Relaxed crystal structures

Y2Rh8BeGe12 (P-42m), no spin, relaxed in r2SCAN:
{"group": "P-42m", "cell": {"a": 6.677, "c": 9.018}, "sites": [["Y", "1a", 0, 0, 0], ["Y", "1b", 0.5, 0.5, 0.5], ["Be", "1c", 0, 0, 0.5], ["Rh", "4n", 0.2023, 0.2023, 0.4112], ["Rh", "4n", 0.6874, 0.6874, 0.9202], ["Ge", "2e", 0.5, 0, 0], ["Ge", "2f", 0.5, 0, 0.5], ["Ge", "4n", 0.1692, 0.1692, 0.6973], ["Ge", "4n", 0.6588, 0.6588, 0.1932]]}

Y2Ru2Rh6Ge12N (Cmm2), no spin, relaxed in r2SCAN:
{"group": "Cmm2", "cell": {"a": 9.42, "b": 9.271, "c": 8.947}, "sites": [["Y", "2a", 0, 0, 0.992], ["Y", "2b", 0, 0.5, 0.5258], ["N", "2a", 0, 0, 0.2473], ["Ru", "4d", 0.1847, 0, 0.4158], ["Rh", "4e", 0, 0.1723, 0.5886], ["Rh", "4d", 0.6821, 0, 0.9142], ["Rh", "4e", 0, 0.6772, 0.0838], ["Ge", "4c", 0.25, 0.25, -0.0009], ["Ge", "4c", 0.25, 0.25, 0.4925], ["Ge", "4d", 0.1818, 0, 0.6928], ["Ge", "4e", 0, 0.1916, 0.3097], ["Ge", "4d", 0.6633, 0, 0.201], ["Ge", "4e", 0, 0.6768, 0.8081]]}

Y2Rh8Ge12N (Cmm2), no spin, relaxed in r2SCAN:
{"group": "Cmm2", "cell": {"a": 9.389, "b": 9.351, "c": 8.946}, "sites": [["Y", "2a", 0, 0, 0.992], ["Y", "2b", 0, 0.5, 0.5156], ["N", "2a", 0, 0, 0.2424], ["Rh", "4d", 0.1912, 0, 0.4177], ["Rh", "4e", 0, 0.1802, 0.5876], ["Rh", "4d", 0.6851, 0, 0.9152], ["Rh", "4e", 0, 0.6778, 0.0814], ["Ge", "4c", 0.25, 0.25, 0.0022], ["Ge", "4c", 0.25, 0.25, 0.5019], ["Ge", "4d", 0.1723, 0, 0.6958], ["Ge", "4e", 0, 0.1893, 0.308], ["Ge", "4d", 0.6626, 0, 0.1988], ["Ge", "4e", 0, 0.6703, 0.8055]]}

YRuRh3Ge6 (Cmm2), no spin, relaxed in r2SCAN:
{"group": "Cmm2", "cell": {"a": 9.188, "b": 9.312, "c": 8.949}, "sites": [["Y", "2a", 0, 0, 0], ["Y", "2b", 0, 0.5, 0.4669], ["Ru", "4d", 0.1651, 0, 0.3953], ["Rh", "4e", 0, 0.1957, 0.5637], ["Rh", "4d", 0.6928, 0, 0.8965], ["Rh", "4e", 0, 0.6706, 0.0651], ["Ge", "4c", 0.25, 0.25, -0.0239], ["Ge", "4c", 0.25, 0.25, 0.4748], ["Ge", "4d", 0.1556, 0, 0.6775], ["Ge", "4e", 0, 0.1833, 0.2829], ["Ge", "4d", 0.6826, 0, 0.1789], ["Ge", "4e", 0, 0.656, 0.7802]]}

YRh4Ge6 (I-42m), relaxed in LDA:
{"group": "I-42m", "cell": {"a": 6.468, "c": 8.85}, "sites": [["Y", "2a", 0, 0, 0], ["Rh", "8i", 0.1827, 0.1827, 0.4139], ["Ge", "4c", 0, 0.5, 0], ["Ge", "8i", 0.1702, 0.1702, 0.6964]]}
